Relaxed crystal structures

LuFe2O4 (Cm), relaxed in r2SCAN+U:
{"group": "Cm", "cell": {"a": 16.964, "b": 3.431, "c": 5.966, "beta": 96.53}, "sites": [["Lu", "2a", 0, 0, 0], ["Lu", "2a", 0.4964, 0, 0.4966], ["Fe", "2a", 0.1755, 0, 0.3857], ["Fe", "2a", 0.319, 0, 0.1038], ["Fe", "2a", 0.677, 0, 0.8888], ["Fe", "2a", 0.8189, 0, 0.6044], ["O", "2a", 0.0592, 0, 0.3568], ["O", "2a", 0.1881, 0, 0.0602], ["O", "2a", 0.3086, 0, 0.44], ["O", "2a", 0.439, 0, 0.144], ["O", "2a", 0.5599, 0, 0.8459], ["O", "2a", 0.6921, 0, 0.5503], ["O", "2a", 0.8017, 0, 0.9115], ["O", "2a", 0.9344, 0, 0.6466]]}

BaFe5O7 (P1), relaxed in r2SCAN+U:
{"group": "P1", "cell": {"a": 6.2, "b": 6.028, "c": 6.253, "alpha": 119.44, "beta": 119.02, "gamma": 90.44}, "sites": [["Ba", "1a", 0, 0, 0], ["Fe", "1a", 0.256, 0.7611, 0.504], ["Fe", "1a", 0.1341, 0.3656, 0.7538], ["Fe", "1a", 0.6236, 0.9156, 0.3018], ["Fe", "1a", 0.6282, 0.3887, 0.7244], ["Fe", "1a", 0.6471, 0.3609, 0.248], ["O", "1a", -0.0089, 0.992, 0.5462], ["O", "1a", 0.0004, 0.5048, -0.0098], ["O", "1a", 0.019, 0.4639, 0.4762], ["O", "1a", 0.4016, 0.0078, 0.4427], ["O", "1a", 0.5015, 0.494, 1.0004], ["O", "1a", 0.5022, 0.9875, 0.9798], ["O", "1a", 0.5338, 0.5446, 0.5014]]}

Ba3Fe4O9 (Cm), relaxed in r2SCAN+U:
{"group": "Cm", "cell": {"a": 5.485, "b": 22.541, "c": 5.403, "beta": 120.87}, "sites": [["Ba", "2a", 0, 0, 0], ["Ba", "4b", 0.0299, 0.1868, 0.0403], ["Fe", "4b", 0.3397, 0.0787, 0.6501], ["Fe", "4b", 0.6472, 0.1245, 0.2927], ["O", "2a", 0.4209, 0, 0.612], ["O", "4b", 0.3246, 0.0871, -0.014], ["O", "4b", -0.0199, 0.0925, 0.3282], ["O", "4b", 0.6117, 0.1226, 0.6202], ["O", "4b", 0.6213, 0.202, 0.1733]]}
